Relaxed surfaces of CdZn3S4 (I-42m)

Miller indices refer to the conventional cell with roughly a = 5.5 Å, c = 11.0 Å. A slab's termination, or an adsorbate's site, needn't be the most stable one. Unless it was free, the lattice is the bulk crystal's, which may come from another functional.

A (102) slab (6 Cd, 24 S and 18 Zn atoms), relaxed in r2SCAN+rVV10:
48
Lattice="5.4941 0 0 0 15.5026 0 0 0 24.2877" pbc="T T F"
S 1.582 7.75 7.027
S 1.241 3.998 7.146
S 1.313 15.32 7.184
S 1.351 11.567 7.253
Cd 2.451 1.932 7.677
Zn 2.457 5.799 7.74
Zn 2.466 9.684 7.753
Zn 2.441 13.467 7.787
Cd 0.095 7.731 9.048
Zn 0.089 3.838 9.145
Zn 0.083 15.451 9.129
Zn 0.062 11.588 9.169
S 4.251 13.527 9.17
S 4.293 1.889 9.342
S 4.138 5.681 9.275
S 4.115 9.756 9.305
S 1.547 3.833 11.016
S 1.35 0.065 11.13
Zn 2.839 1.878 11.204
Zn 2.818 5.784 11.212
S 1.491 7.695 11.208
S 1.353 11.472 11.156
Zn 2.803 9.631 11.255
Cd 2.817 13.522 11.261
Cd 0.07 3.816 13.026
Zn 0.056 7.707 13.033
S 4.1 5.866 13.131
S 4.238 9.643 13.08
Zn 0.071 11.554 13.075
Zn 0.092 15.46 13.083
S 4.098 1.77 13.157
S 4.294 13.505 13.271
S 1.546 15.449 14.945
S 1.368 7.583 14.983
S 1.391 11.657 15.012
S 1.504 3.811 15.118
Zn 2.81 5.75 15.119
Zn 2.836 13.5 15.143
Zn 2.83 1.887 15.159
Cd 2.842 9.607 15.239
Zn 5.188 3.871 16.501
Zn 5.213 7.654 16.534
Zn 5.204 11.539 16.548
Cd 5.198 15.406 16.61
S 4.098 5.771 17.035
S 4.06 2.018 17.104
S 3.988 13.34 17.141
S 4.329 9.588 17.261

A (001) slab (3 Cd, 12 S and 9 Zn atoms), relaxed in r2SCAN+rVV10:
24
Lattice="5.4941 0 0 0 5.4941 0 0 0 30.7835" pbc="T T F"
Zn 0 2.747 8.244
S 4.083 1.165 8.416
S 1.411 4.329 8.416
Zn 0 0 9.897
Cd 2.747 2.747 9.909
S 1.282 1.296 11.357
S 4.212 4.198 11.357
Zn 2.747 0 12.645
Zn 0 2.747 12.664
S 4.035 1.454 13.952
S 1.459 4.04 13.952
Cd 0 0 15.392
Zn 2.747 2.747 15.392
S 1.459 1.454 16.831
S 4.035 4.04 16.831
Zn 2.747 0 18.138
Zn 0 2.747 18.12
S 4.212 1.296 19.426
S 1.282 4.198 19.426
Zn 0 0 20.886
Cd 2.747 2.747 20.875
S 1.411 1.165 22.367
S 4.083 4.329 22.367
Zn 0 2.747 22.54

A (102) slab (9 Cd, 36 S and 27 Zn atoms), relaxed in r2SCAN+rVV10 with the first 24 atoms held:
72
Lattice="5.4941 0 0 0 15.5026 0 0 0 30.1011" pbc="T T F"
S 4.204 9.642 13.003
S 4.037 1.773 13.121
Cd 0 3.82 13.113
S 4.037 5.867 13.105
Zn 0 7.695 13.113
Zn 0 11.571 13.113
Zn 0 15.447 13.113
S 4.204 13.5 13.222
S 1.457 15.446 14.941
S 1.29 11.671 15.043
Zn 2.747 1.873 15.051
Zn 2.747 5.748 15.051
S 1.29 7.577 15.059
Cd 2.747 9.624 15.051
Zn 2.747 13.5 15.051
S 1.457 3.802 15.16
S 4.204 5.748 16.879
S 4.037 1.973 16.98
Zn 0 3.801 16.988
Zn 0 7.677 16.988
Zn 0 11.553 16.988
S 4.037 13.381 16.996
Cd 0 15.428 16.988
S 4.204 9.606 17.098
S 1.481 7.746 7.043
S 1.151 3.998 7.163
S 1.265 11.569 7.247
S 1.229 15.323 7.182
Cd 2.37 1.934 7.669
Zn 2.372 5.799 7.743
Zn 2.379 9.683 7.735
Zn 2.36 13.468 7.769
Cd 0.02 7.728 9.088
S 4.176 13.53 9.145
Zn 0.005 15.456 9.133
Zn 0.01 3.837 9.17
Zn 5.479 11.589 9.171
S 4.208 1.89 9.337
S 4.055 5.679 9.274
S 4.035 9.756 9.277
S 1.259 0.069 11.139
S 1.449 3.836 11.053
Zn 2.745 1.884 11.186
Zn 2.732 5.778 11.198
S 1.414 7.693 11.246
Zn 2.721 9.63 11.214
S 1.27 11.471 11.164
Cd 2.722 13.527 11.213
Zn 2.745 1.862 18.915
Cd 2.722 5.721 18.888
S 1.27 7.777 18.937
Zn 2.721 9.618 18.887
S 1.414 11.555 18.855
Zn 2.732 13.47 18.903
S 1.259 3.677 18.962
S 1.449 15.412 19.048
S 4.208 1.855 20.764
S 4.035 9.492 20.824
S 4.055 13.569 20.827
Zn 5.479 7.659 20.93
Zn 0.01 15.411 20.931
Zn 0.005 3.792 20.968
S 4.176 5.718 20.956
Cd 0.02 11.52 21.013
Zn 2.36 5.78 22.332
Cd 2.37 1.812 22.432
Zn 2.379 9.565 22.366
Zn 2.372 13.449 22.358
S 1.229 3.925 22.919
S 1.265 7.679 22.854
S 1.151 15.25 22.938
S 1.481 11.502 23.059
